Relaxed structures from a DFT study of IrH(PF3) adsorbed on Al/Ir-terminated IrAl(110)

They can include metastable forms and reference structures, such as a clean host or a free molecule. Learned potentials proposed many of the starting structures, and made any amorphous part.

A slab (Al32F3HIr33P), relaxed in rev-vdW-DF2 with the first 32 atoms held:
70
Lattice="10.4141 0 0 -3.4714 9.8185 0 0 0 25" pbc="T T F"
Ir 0.868 1.227 6
Al 3.471 1.227 6
Ir 6.075 1.227 6
Al 8.678 1.227 6
Al 0 3.682 6
Ir 2.603 3.682 6
Al 5.207 3.682 6
Ir 7.81 3.682 6
Ir -0.868 6.136 6
Al 1.736 6.136 6
Ir 4.339 6.136 6
Al 6.943 6.136 6
Al -1.736 8.591 6
Ir 0.868 8.591 6
Al 3.471 8.591 6
Ir 6.075 8.591 6
Al 0 0 8.126
Ir 2.603 0 8.126
Al 5.207 0 8.126
Ir 7.81 0 8.126
Ir -0.868 2.455 8.126
Al 1.736 2.455 8.126
Ir 4.339 2.455 8.126
Al 6.943 2.455 8.126
Al -1.736 4.909 8.126
Ir 0.868 4.909 8.126
Al 3.471 4.909 8.126
Ir 6.075 4.909 8.126
Ir -2.603 7.364 8.126
Al 0 7.364 8.126
Ir 2.603 7.364 8.126
Al 5.207 7.364 8.126
Ir 0.861 1.224 10.198
Al 8.655 1.218 10.25
Ir 6.035 1.256 10.21
Ir 2.615 3.674 10.226
Ir 7.808 3.685 10.195
Ir -0.844 6.119 10.207
Ir 4.34 6.144 10.198
Ir 0.864 8.593 10.195
Al 3.472 8.616 10.25
Ir 6.075 8.591 10.191
Al 3.459 1.224 10.308
Al 0.002 3.679 10.292
Al 5.205 3.695 10.308
Al 1.739 6.135 10.292
Al 6.956 6.145 10.257
Al -1.739 8.575 10.257
Ir 7.801 0.006 12.27
Ir 9.471 2.408 12.255
Ir 0.848 4.923 12.306
Ir 6.131 4.967 12.272
Ir -2.597 7.359 12.273
Ir 2.621 7.45 12.255
Ir -0.904 9.746 12.272
Ir 4.374 2.43 12.386
Al 5.197 0.026 12.524
Al 1.603 2.322 12.465
Al 6.915 2.455 12.524
Al -1.712 4.91 12.512
Al 3.552 5.078 12.465
Al 0.007 7.341 12.512
Al 5.239 7.417 12.549
Al 6.903 9.77 12.549
H 4.21 2.544 14.086
Ir 2.675 3.631 14.153
P 1.318 4.593 15.538
F -0.218 4.216 15.602
F 1.155 6.165 15.599
F 1.629 4.377 17.076

A slab (Al32F3HIr33P), relaxed in rev-vdW-DF2 with the first 32 atoms held:
70
Lattice="10.4141 0 0 -3.4714 9.8185 0 0 0 25" pbc="T T F"
Ir 0.868 1.227 6
Al 3.471 1.227 6
Ir 6.075 1.227 6
Al 8.678 1.227 6
Al 0 3.682 6
Ir 2.603 3.682 6
Al 5.207 3.682 6
Ir 7.81 3.682 6
Ir -0.868 6.136 6
Al 1.736 6.136 6
Ir 4.339 6.136 6
Al 6.943 6.136 6
Al -1.736 8.591 6
Ir 0.868 8.591 6
Al 3.471 8.591 6
Ir 6.075 8.591 6
Al 0 0 8.126
Ir 2.603 0 8.126
Al 5.207 0 8.126
Ir 7.81 0 8.126
Ir -0.868 2.455 8.126
Al 1.736 2.455 8.126
Ir 4.339 2.455 8.126
Al 6.943 2.455 8.126
Al -1.736 4.909 8.126
Ir 0.868 4.909 8.126
Al 3.471 4.909 8.126
Ir 6.075 4.909 8.126
Ir -2.603 7.364 8.126
Al 0 7.364 8.126
Ir 2.603 7.364 8.126
Al 5.207 7.364 8.126
Ir 0.871 1.224 10.195
Ir 6.063 1.236 10.226
Al 0.024 3.691 10.25
Ir 2.644 3.653 10.21
Ir 7.818 3.685 10.197
Ir -0.868 6.137 10.191
Al 1.735 6.111 10.249
Ir 4.343 6.135 10.195
Ir 0.867 8.584 10.198
Ir 6.051 8.608 10.207
Al 3.473 1.214 10.308
Al 8.676 1.23 10.292
Al 5.22 3.685 10.308
Al 6.946 6.152 10.257
Al -1.749 8.583 10.257
Al 3.468 8.593 10.293
Ir -0.793 2.5 12.255
Ir 0.878 4.903 12.27
Ir 6.112 4.982 12.272
Ir 2.585 7.277 12.255
Ir 7.803 7.368 12.273
Ir -0.924 9.76 12.272
Ir 4.358 9.806 12.307
Ir 4.305 2.478 12.387
Al 1.763 2.454 12.522
Al 7.076 2.588 12.466
Al 3.482 4.883 12.523
Al -1.695 4.957 12.549
Al -0.033 7.31 12.549
Al 5.2 7.388 12.511
Al 1.656 9.648 12.467
Al 6.919 9.817 12.511
H 4.461 2.365 14.086
Ir 6.001 1.281 14.152
P 7.355 0.326 15.545
F 8.889 0.705 15.612
F 4.049 8.572 15.609
F 7.04 0.544 17.082
